Relaxed crystal structures

Ca2CrTaO6 (P21/c), relaxed in r2SCAN+U:
{"group": "P2_1/n", "cell": {"a": 5.405, "b": 5.517, "c": 7.701, "beta": 90.21}, "sites": [["Ca", "4e", 0.9895, 0.0456, 0.2514], ["Cr", "2b", 0.5, 0, 0], ["Ta", "2c", 0, 0.5, 0], ["O", "4e", 0.0843, 0.4764, 0.2497], ["O", "4e", 0.7067, 0.2931, 0.0428], ["O", "4e", 0.2057, 0.209, 0.9548]]}

CrSi2O5(OH) (C2), relaxed in r2SCAN+U:
{"group": "C2", "cell": {"a": 5.244, "b": 9.075, "c": 9.661, "beta": 102.25}, "sites": [["Cr", "2a", 0, 0, 0], ["Cr", "2a", 0, 0.3339, 0], ["Si", "4c", 0.7754, 0.343, 0.2902], ["Si", "4c", 0.7661, 0.673, 0.29], ["O", "4c", 0.7256, 0.9838, 0.1121], ["O", "4c", 0.7263, 0.3481, 0.1166], ["O", "4c", 0.6808, 0.6662, 0.1165], ["O", "4c", 0.7706, 0.5077, 0.3515], ["O", "4c", 0.0576, 0.2702, 0.3509], ["O", "4c", 0.5534, 0.2435, 0.3367], ["H", "4c", 0.6369, 0.0765, 0.1171]]}

Al2CrBO6 (P21), relaxed in r2SCAN+U:
{"group": "P2_1", "cell": {"a": 5.638, "b": 4.351, "c": 7.124, "beta": 102.09}, "sites": [["Al", "2a", 0.4012, 0.01, 0.6528], ["Cr", "2a", 0.9232, 0.0121, 0.6544], ["Al", "2a", 0.7565, 1, 0.0404], ["B", "2a", 0.6906, 0.5754, 0.7866], ["O", "2a", 0.6869, 0.2429, 0.7924], ["O", "2a", 0.5074, 0.7298, 0.8809], ["O", "2a", 0.9303, 0.7144, 0.8828], ["O", "2a", 0.6304, 0.7222, 0.5877], ["O", "2a", 0.2076, 0.2346, 0.7689], ["O", "2a", 0.1484, 0.7727, 0.559]]}

Al2CrBO6 (P1), relaxed in r2SCAN+U:
{"group": "P1", "cell": {"a": 5.585, "b": 4.349, "c": 7.159, "alpha": 89.82, "beta": 101.11, "gamma": 89.93}, "sites": [["Cr", "1a", 0.404, 0.01, 0.653], ["Cr", "1a", 0.922, 0.013, 0.65], ["Al", "1a", 0.5974, 0.5061, 0.344], ["Al", "1a", 0.0675, 0.5152, 0.3462], ["Al", "1a", 0.7577, 0.0026, 0.0411], ["Al", "1a", 0.2382, 0.5039, 0.9631], ["B", "1a", 0.6955, 0.5753, 0.7877], ["B", "1a", 0.3002, 0.0804, 0.2121], ["O", "1a", 0.6986, 0.2471, 0.8008], ["O", "1a", 0.3024, 0.7455, 0.2106], ["O", "1a", 0.5044, 0.7283, 0.8811], ["O", "1a", 0.4893, 0.2281, 0.1177], ["O", "1a", 0.9313, 0.7245, 0.8819], ["O", "1a", 0.0645, 0.2271, 0.1193], ["O", "1a", 0.6404, 0.7065, 0.5864], ["O", "1a", 0.3511, 0.2407, 0.404], ["O", "1a", 0.1928, 0.2454, 0.7705], ["O", "1a", 0.7983, 0.7246, 0.2257], ["O", "1a", 0.1426, 0.7628, 0.5472], ["O", "1a", 0.8544, 0.2687, 0.4335]]}

GaAl2CrO6 (Cmc21), relaxed in r2SCAN+U:
{"group": "Cmc2_1", "cell": {"a": 2.94, "b": 14.226, "c": 9.174}, "sites": [["Al", "4a", 0, 0.6134, 0.147], ["Al", "4a", 0, 0.2633, 0.3604], ["Cr", "4a", 0, 0.9512, 0.3677], ["Ga", "4a", 0, 0.3858, 0.0641], ["O", "4a", 0, 0.1622, -0.0047], ["O", "4a", 0, 0.8267, 1.0011], ["O", "4a", 0, 0.5075, -0.0039], ["O", "4a", 0, 0.0557, 0.23], ["O", "4a", 0, 0.7187, 0.264], ["O", "4a", 0, 0.383, 0.2654]]}

Ga2AlCrO6 (Cmc21), relaxed in r2SCAN+U:
{"group": "Cmc2_1", "cell": {"a": 2.977, "b": 14.412, "c": 9.235}, "sites": [["Al", "4a", 0, 0.6102, 0.144], ["Ga", "4a", 0, 0.2622, 0.359], ["Cr", "4a", 0, 0.9519, 0.3673], ["Ga", "4a", 0, 0.3878, 0.0646], ["O", "4a", 0, 0.1585, 0.9974], ["O", "4a", 0, 0.8292, 0.0062], ["O", "4a", 0, 0.5073, 0.9944], ["O", "4a", 0, 0.0545, 0.2285], ["O", "4a", 0, 0.7151, 0.2588], ["O", "4a", 0, 0.3865, 0.2648]]}

Bi2AlCrO6 (Pc), relaxed in r2SCAN+U:
{"group": "Pc", "cell": {"a": 5.477, "b": 5.434, "c": 7.776, "beta": 89.43}, "sites": [["Bi", "2a", 0.586, -0.0009, 0.293], ["Bi", "2a", 0.0955, 0.5007, 0.2885], ["Cr", "2a", 0.0348, 0.0007, 0.0115], ["Al", "2a", 0.5404, 0.5012, 0.0149], ["O", "2a", 0.3026, 0.7634, 0.9699], ["O", "2a", 0.7348, 0.2182, 0.0231], ["O", "2a", 0.2479, 0.2937, 0.0212], ["O", "2a", 0.7903, 0.7282, 0.9715], ["O", "2a", 0.0093, 0.9446, 0.2594], ["O", "2a", 0.5089, 0.5509, 0.2549]]}

GaAl2CrO6 (Cm), relaxed in r2SCAN+U:
{"group": "Cm", "cell": {"a": 14.469, "b": 2.948, "c": 9.525, "beta": 101.69}, "sites": [["Cr", "2a", 0.671, 0, 0.117], ["Cr", "2a", 0.2698, 0, 0.3817], ["Al", "2a", 0.3526, 0, 0.1196], ["Al", "2a", 0.837, 0, 0.6376], ["Al", "2a", 0.5137, 0, 0.6221], ["Al", "2a", 0.1969, 0, 0.809], ["Ga", "2a", 0.0328, 0, 0.3287], ["Ga", "2a", 0.9797, 0, 0.93], ["O", "2a", 0.5476, 0, -0.002], ["O", "2a", 0.2205, 0, 1.0082], ["O", "2a", 0.8804, 0, 0.0205], ["O", "2a", 0.1412, 0, 0.2429], ["O", "2a", 0.8011, 0, 0.2332], ["O", "2a", 0.4653, 0, 0.2541], ["O", "2a", 0.0456, 0, 0.5217], ["O", "2a", 0.7346, 0, 0.485], ["O", "2a", 0.3834, 0, 0.5335], ["O", "2a", 0.3006, 0, 0.7415], ["O", "2a", 0.9667, 0, 0.7351], ["O", "2a", 0.6323, 0, 0.7564]]}

Bi2AlCrO6 (R3), relaxed in r2SCAN+U:
{"group": "R3", "cell": {"a": 5.449, "c": 13.478}, "sites": [["Bi", "3a", 0, 0, 0], ["Bi", "3a", 0, 0, 0.4988], ["Al", "3a", 0, 0, 0.2235], ["Cr", "3a", 0, 0, 0.7219], ["O", "9b", 0.4504, 0.0066, 0.9599], ["O", "9b", 0.9793, 0.545, 0.4627]]}

Bi2AlCrO6 (P21/c), relaxed in r2SCAN+U:
{"group": "P2_1/n", "cell": {"a": 5.376, "b": 5.475, "c": 7.651, "beta": 90.1}, "sites": [["Bi", "4e", 0.9933, 0.0437, 0.2498], ["Cr", "2b", 0.5, 0, 0], ["Al", "2c", 0, 0.5, 0], ["O", "4e", 0.0763, 0.4806, 0.2448], ["O", "4e", 0.7147, 0.2946, 0.0382], ["O", "4e", 0.2031, 0.2153, 0.9612]]}
